Relaxed structures: Im-3m Nb(110) on P-6c2 BaTiSi3O9(0001)

20 cells of Nb(110) on 4 of BaTiSi3O9(0001), with [1-1-1] along [1-100]; the film is strained by +3.4% and −4.0% in the plane and +0.0% along its normal. The learned potential PET-MAD placed the film on the substrate, for up to three pairs of terminations. DFT then relaxed up to 6 Å on each side of the interface, with the rest of the substrate held and the rest of the film rigid, and the same atoms of each slab alone.

The strained slab of Im-3m Nb(110) alone (Nb100), relaxed in r2SCAN+rVV10:
100
Lattice="0 11.4841 0 -13.2607 0 0 0 0 22.4" pbc="T T F"
Nb -5.069 0.069 6.639
Nb -10.375 0.641 6.639
Nb -2.416 1.218 6.64
Nb -7.723 1.789 6.639
Nb -13.026 2.365 6.64
Nb -5.069 2.94 6.64
Nb -10.374 3.516 6.639
Nb -2.42 4.086 6.639
Nb -7.722 4.661 6.639
Nb -13.026 5.237 6.639
Nb -5.07 5.81 6.639
Nb -10.374 6.384 6.639
Nb -2.418 6.958 6.64
Nb -7.722 7.533 6.64
Nb -13.027 8.105 6.64
Nb -5.068 8.684 6.64
Nb -10.374 9.256 6.64
Nb -2.418 9.83 6.639
Nb -7.722 10.404 6.639
Nb -13.025 10.979 6.64
Nb -1.088 0.354 8.862
Nb -6.393 0.928 8.862
Nb -11.697 1.502 8.862
Nb -3.74 2.077 8.862
Nb -9.045 2.651 8.862
Nb -1.089 3.225 8.862
Nb -6.393 3.799 8.862
Nb -11.697 4.374 8.862
Nb -3.741 4.947 8.862
Nb -9.045 5.522 8.862
Nb -1.089 6.096 8.862
Nb -6.393 6.67 8.861
Nb -11.697 7.244 8.862
Nb -3.741 7.819 8.861
Nb -9.045 8.393 8.862
Nb -1.089 8.967 8.861
Nb -6.393 9.542 8.862
Nb -11.697 10.115 8.862
Nb -3.74 10.69 8.862
Nb -9.045 11.264 8.862
Nb -5.062 0.063 11.202
Nb -10.367 0.638 11.202
Nb -2.41 1.212 11.202
Nb -7.714 1.786 11.202
Nb -13.019 2.36 11.202
Nb -5.062 2.934 11.202
Nb -10.367 3.509 11.202
Nb -2.41 4.083 11.202
Nb -7.714 4.657 11.202
Nb -13.019 5.231 11.202
Nb -5.062 5.805 11.202
Nb -10.367 6.38 11.202
Nb -2.41 6.954 11.202
Nb -7.714 7.528 11.202
Nb -13.019 8.102 11.202
Nb -5.062 8.677 11.202
Nb -10.367 9.251 11.202
Nb -2.41 9.825 11.202
Nb -7.714 10.399 11.202
Nb -13.019 10.973 11.202
Nb -1.081 0.351 13.54
Nb -6.385 0.925 13.54
Nb -11.69 1.5 13.54
Nb -3.733 2.074 13.54
Nb -9.037 2.648 13.54
Nb -1.081 3.222 13.54
Nb -6.385 3.796 13.54
Nb -11.69 4.371 13.54
Nb -3.733 4.945 13.54
Nb -9.037 5.519 13.54
Nb -1.081 6.093 13.54
Nb -6.385 6.668 13.54
Nb -11.69 7.242 13.54
Nb -3.733 7.816 13.54
Nb -9.037 8.39 13.54
Nb -1.081 8.964 13.54
Nb -6.385 9.539 13.54
Nb -11.69 10.113 13.54
Nb -3.733 10.687 13.54
Nb -9.037 11.261 13.54
Nb -5.06 0.059 15.774
Nb -10.365 0.633 15.774
Nb -2.408 1.207 15.774
Nb -7.712 1.781 15.774
Nb -13.017 2.355 15.774
Nb -5.06 2.93 15.774
Nb -10.365 3.504 15.774
Nb -2.408 4.078 15.774
Nb -7.712 4.652 15.774
Nb -13.017 5.226 15.774
Nb -5.06 5.801 15.774
Nb -10.365 6.375 15.774
Nb -2.408 6.949 15.774
Nb -7.712 7.523 15.774
Nb -13.017 8.098 15.774
Nb -5.06 8.672 15.774
Nb -10.365 9.246 15.774
Nb -2.408 9.82 15.774
Nb -7.712 10.394 15.774
Nb -13.017 10.969 15.774

The interface (Ba16Nb100O144Si48Ti16), relaxed in r2SCAN+rVV10:
324
Lattice="0 11.4841 0 -13.2607 0 0 0 0 43.2" pbc="T T F"
O -9.707 8.343 6.698
O -3.076 8.343 6.698
O -11.216 10.373 6.733
O -4.586 10.373 6.733
O -12.447 4.383 6.766
O -5.817 4.383 6.766
O -13.211 8.93 6.954
O -6.58 8.93 6.954
O -9.226 0.844 7.119
O -2.596 0.844 7.119
O -7.792 6.7 7.105
O -1.161 6.7 7.105
O -11.7 1.617 7.189
O -5.07 1.617 7.189
O -9.829 3.437 7.236
O -3.199 3.437 7.236
Si -11.417 8.667 7.229
Si -4.787 8.667 7.229
Si -8.131 8.36 7.288
Si -1.5 8.36 7.288
O -11.759 6.851 7.354
O -5.128 6.851 7.354
Si -10.77 0.216 7.499
Si -4.14 0.216 7.499
Si -11.518 3.242 7.511
Si -4.888 3.242 7.511
Si -13.044 5.853 7.482
Si -6.414 5.853 7.482
Si -8.818 2.274 7.688
Si -2.188 2.274 7.688
O -7.61 2.464 8.629
O -0.98 2.464 8.629
O -11.148 8.742 8.85
O -4.517 8.742 8.85
O -8.428 9.119 8.761
O -1.798 9.119 8.761
O -6.996 5.265 8.891
O -0.365 5.265 8.891
O -11.548 3.599 9.064
O -4.918 3.599 9.064
O -10.693 11.393 9.071
O -4.063 11.393 9.071
Ba -9.806 5.965 9.499
Ba -3.176 5.965 9.499
Ba -13.255 11.218 9.885
Ba -6.625 11.218 9.885
Ti -9.939 9.61 9.951
Ti -3.308 9.61 9.951
Ti -13.192 3.872 10.101
Ti -6.561 3.872 10.101
O -8.236 3.901 11.037
O -1.606 3.901 11.037
O -12.586 2.356 11.104
O -5.956 2.356 11.104
O -12.324 5.13 11.133
O -5.694 5.13 11.133
O -9.241 8.14 11.072
O -2.611 8.14 11.072
O -9.024 10.914 11.078
O -2.394 10.914 11.078
O -11.502 9.71 11.15
O -4.872 9.71 11.15
Si -9.447 0.252 12.41
Si -2.817 0.252 12.41
O -10.993 0.796 12.41
O -4.362 0.796 12.41
O -8.454 1.566 12.41
O -1.823 1.566 12.41
Si -11.634 2.313 12.41
Si -5.003 2.313 12.41
Si -8.755 3.176 12.41
Si -2.125 3.176 12.41
O -10.39 3.38 12.41
O -3.76 3.38 12.41
Si -12.763 5.994 12.41
Si -6.132 5.994 12.41
O -7.678 6.538 12.41
O -1.047 6.538 12.41
O -11.769 7.308 12.41
O -5.139 7.308 12.41
Si -8.319 8.056 12.41
Si -1.688 8.056 12.41
Si -12.071 8.918 12.41
Si -5.44 8.918 12.41
O -7.075 9.122 12.41
O -0.445 9.122 12.41
O -12.514 2.409 13.752
O -5.883 2.409 13.752
O -8.233 3.89 13.752
O -1.603 3.89 13.752
O -12.405 5.185 13.752
O -5.775 5.185 13.752
O -9.198 8.151 13.752
O -2.568 8.151 13.752
O -11.548 9.633 13.752
O -4.918 9.633 13.752
O -9.09 10.927 13.752
O -2.46 10.927 13.752
Ba -6.63 0 14.856
Ba 0 0 14.856
Ti -6.63 3.828 14.856
Ti 0 3.828 14.856
Ba -9.945 5.742 14.856
Ba -3.315 5.742 14.856
Ti -9.945 9.57 14.856
Ti -3.315 9.57 14.856
O -7.377 2.409 15.96
O -0.747 2.409 15.96
O -11.658 3.89 15.96
O -5.028 3.89 15.96
O -7.486 5.185 15.96
O -0.855 5.185 15.96
O -10.693 8.151 15.96
O -4.062 8.151 15.96
O -8.343 9.633 15.96
O -1.713 9.633 15.96
O -10.801 10.927 15.96
O -4.171 10.927 15.96
Si -10.444 0.252 17.302
Si -3.813 0.252 17.302
O -8.898 0.796 17.302
O -2.268 0.796 17.302
O -11.437 1.566 17.302
O -4.807 1.566 17.302
Si -8.257 2.313 17.302
Si -1.627 2.313 17.302
Si -11.136 3.176 17.302
Si -4.505 3.176 17.302
O -9.501 3.38 17.302
O -2.87 3.38 17.302
Si -7.128 5.994 17.302
Si -0.498 5.994 17.302
O -12.214 6.538 17.302
O -5.583 6.538 17.302
O -8.122 7.308 17.302
O -1.492 7.308 17.302
Si -11.572 8.056 17.302
Si -4.942 8.056 17.302
Si -7.82 8.918 17.302
Si -1.19 8.918 17.302
O -12.816 9.122 17.302
O -6.186 9.122 17.302
O -7.377 2.409 18.644
O -0.747 2.409 18.644
O -11.658 3.89 18.644
O -5.028 3.89 18.644
O -7.486 5.185 18.644
O -0.855 5.185 18.644
O -10.693 8.151 18.644
O -4.062 8.151 18.644
O -8.343 9.633 18.644
O -1.713 9.633 18.644
O -10.801 10.927 18.644
O -4.171 10.927 18.644
Ba -6.63 0 19.748
Ba 0 0 19.748
Ti -6.63 3.828 19.748
Ti 0 3.828 19.748
Ba -9.945 5.742 19.748
Ba -3.315 5.742 19.748
Ti -9.945 9.57 19.748
Ti -3.315 9.57 19.748
O -5.941 2.371 20.816
O -2.581 8.132 20.811
O -12.493 2.441 20.895
O -8.204 3.877 20.938
O -1.561 3.909 20.851
O -12.401 5.178 20.916
O -5.78 5.178 20.852
O -9.207 8.14 20.885
O -11.519 9.632 20.865
O -4.909 9.611 20.887
O -9.144 10.939 20.884
O -2.426 10.868 20.892
O -4.373 0.773 22.05
O -3.757 3.37 21.959
Si -4.975 2.307 22.087
Si -2.138 3.161 22.144
Si -1.675 8.124 22.132
O -0.43 9.175 22.087
Si -9.532 0.237 22.234
Si -2.837 0.242 22.182
O -8.478 1.512 22.244
O -1.824 1.55 22.152
Si -6.151 5.941 22.216
Si -12.812 5.999 22.24
O -7.691 6.505 22.213
O -1.08 6.585 22.161
O -11.79 7.308 22.238
O -5.149 7.267 22.223
Si -8.311 8.032 22.206
Si -12.069 8.922 22.195
Si -5.435 8.88 22.212
O -7.074 9.1 22.2
O -11.051 0.854 22.297
Si -11.659 2.405 22.272
Si -8.716 3.134 22.27
O -10.354 3.409 22.277
O -5.725 2.396 23.489
O -1.777 3.869 23.524
O -5.772 5.125 23.536
O -2.504 8.299 23.482
O -12.541 2.578 23.604
O -12.563 5.257 23.642
O -9.152 8.1 23.589
O -11.61 9.643 23.554
O -4.966 9.579 23.585
O -9.194 10.881 23.567
O -2.558 11.026 23.6
O -8.187 3.736 23.668
Ba -6.666 0.03 24.146
Ba -3.315 5.879 24.116
Ba -0.039 0.146 24.244
Ba -9.974 5.61 24.225
Ti -9.987 9.452 24.63
Ti -6.488 3.693 24.721
Ti -3.361 9.605 24.674
Ti -0.266 3.917 24.782
O -6.828 2.169 25.938
O -1.179 2.485 25.852
O -1.286 5.319 25.854
O -3.229 8.119 25.942
O -6.955 5.027 26.01
O -11.151 8.775 26.007
Nb -2.332 1.061 27.13
Nb -5.041 2.245 27.206
Nb -2.353 3.884 27.181
Nb -2.277 6.746 27.246
Nb -4.966 8.095 27.222
Nb -7.734 0.683 27.337
Nb -10.345 1.622 27.341
Nb -7.808 3.531 27.345
Nb -5.064 5.084 27.25
Nb -12.929 5.578 27.294
Nb -7.675 6.465 27.324
Nb -12.864 8.5 27.266
Nb -7.665 9.306 27.293
Nb -2.312 9.666 27.282
Nb -4.939 10.873 27.341
Nb -12.933 2.633 27.363
Nb -10.253 7.37 27.391
Nb -10.257 10.267 27.367
Nb -10.391 4.501 27.469
Nb -12.956 11.267 27.585
Nb -3.659 0.239 29.572
Nb -6.316 1.422 29.589
Nb -1.058 1.917 29.581
Nb -3.67 3.107 29.559
Nb -6.308 4.29 29.573
Nb -1.027 4.784 29.575
Nb -3.66 5.951 29.552
Nb -6.309 7.189 29.591
Nb -1.024 7.644 29.595
Nb -8.933 8.305 29.642
Nb -3.675 8.834 29.567
Nb -6.298 10.036 29.611
Nb -11.61 0.793 29.673
Nb -8.988 2.55 29.656
Nb -11.637 3.666 29.666
Nb -8.959 5.449 29.653
Nb -11.612 6.51 29.663
Nb -11.627 9.363 29.65
Nb -1.044 10.528 29.657
Nb -8.951 11.17 29.674
Nb -7.639 0.525 31.944
Nb -2.334 1.099 31.944
Nb -10.291 1.673 31.944
Nb -4.986 2.247 31.944
Nb -12.943 2.822 31.944
Nb -7.639 3.396 31.944
Nb -2.334 3.97 31.944
Nb -10.291 4.544 31.944
Nb -4.986 5.118 31.944
Nb -12.943 5.693 31.944
Nb -7.639 6.267 31.944
Nb -2.334 6.841 31.944
Nb -10.291 7.415 31.944
Nb -4.986 7.989 31.944
Nb -12.943 8.564 31.944
Nb -7.639 9.138 31.944
Nb -2.334 9.712 31.944
Nb -10.291 10.286 31.944
Nb -4.986 10.861 31.944
Nb -12.943 11.435 31.944
Nb -3.663 0.238 34.282
Nb -11.62 0.813 34.282
Nb -6.316 1.387 34.282
Nb -1.011 1.961 34.282
Nb -8.968 2.535 34.282
Nb -3.663 3.109 34.282
Nb -11.62 3.684 34.282
Nb -6.316 4.258 34.282
Nb -1.011 4.832 34.282
Nb -8.968 5.406 34.282
Nb -3.663 5.98 34.282
Nb -11.62 6.555 34.282
Nb -6.316 7.129 34.282
Nb -1.011 7.703 34.282
Nb -8.968 8.277 34.282
Nb -3.663 8.851 34.282
Nb -11.62 9.426 34.282
Nb -6.316 10 34.282
Nb -1.011 10.574 34.282
Nb -8.968 11.148 34.282
Nb -7.641 0.52 36.517
Nb -2.336 1.094 36.517
Nb -10.293 1.668 36.517
Nb -4.988 2.243 36.517
Nb -12.945 2.817 36.517
Nb -7.641 3.391 36.517
Nb -2.336 3.965 36.517
Nb -10.293 4.539 36.517
Nb -4.988 5.114 36.517
Nb -12.945 5.688 36.517
Nb -7.641 6.262 36.517
Nb -2.336 6.836 36.517
Nb -10.293 7.41 36.517
Nb -4.988 7.985 36.517
Nb -12.945 8.559 36.517
Nb -7.641 9.133 36.517
Nb -2.336 9.707 36.517
Nb -10.293 10.281 36.517
Nb -4.988 10.856 36.517
Nb -12.945 11.43 36.517
